Relaxed crystal structures

ZnS (P63mc), relaxed in PBE:
{"group": "P6_3mc", "cell": {"a": 3.847, "c": 12.589}, "sites": [["Zn", "2a", 0, 0, 0], ["Zn", "2b", "1/3", "2/3", 0.25], ["S", "2a", 0, 0, 0.1872], ["S", "2b", "1/3", "2/3", 0.4375]]}

Zn2GeS4 (I-42m), relaxed in PBE:
{"group": "I-42m", "cell": {"a": 5.517, "c": 10.097}, "sites": [["Ge", "2a", 0, 0, 0], ["Zn", "4d", 0, 0.5, 0.25], ["S", "8i", 0.2445, 0.2445, 0.1181]]}

Zn2SiS4 (I-42m), relaxed in PBE:
{"group": "I-42m", "cell": {"a": 5.529, "c": 9.753}, "sites": [["Si", "2a", 0, 0, 0], ["Zn", "4d", 0, 0.5, 0.25], ["S", "8i", 0.2346, 0.2346, 0.1143]]}

Cs2Zn3S4 (C222), relaxed in PBE:
{"group": "C222", "cell": {"a": 5.807, "b": 14.101, "c": 5.803}, "sites": [["Cs", "4k", 0.25, 0.25, 0.7536], ["Zn", "2b", 0, 0.5, 0], ["Zn", "2c", 0.5, 0, 0.5], ["Zn", "2d", 0, 0, 0.5], ["S", "8l", 0.2591, 0.0919, 0.2593]]}

ZnBeS2 (Pmc21), relaxed in PBE:
{"group": "Pmc2_1", "cell": {"a": 3.618, "b": 6.337, "c": 5.988}, "sites": [["Zn", "2a", 0, 0.3283, 0], ["Be", "2b", 0.5, 0.8405, -0.0034], ["S", "2a", 0, 0.3155, 0.3913], ["S", "2b", 0.5, 0.8561, 0.3517]]}
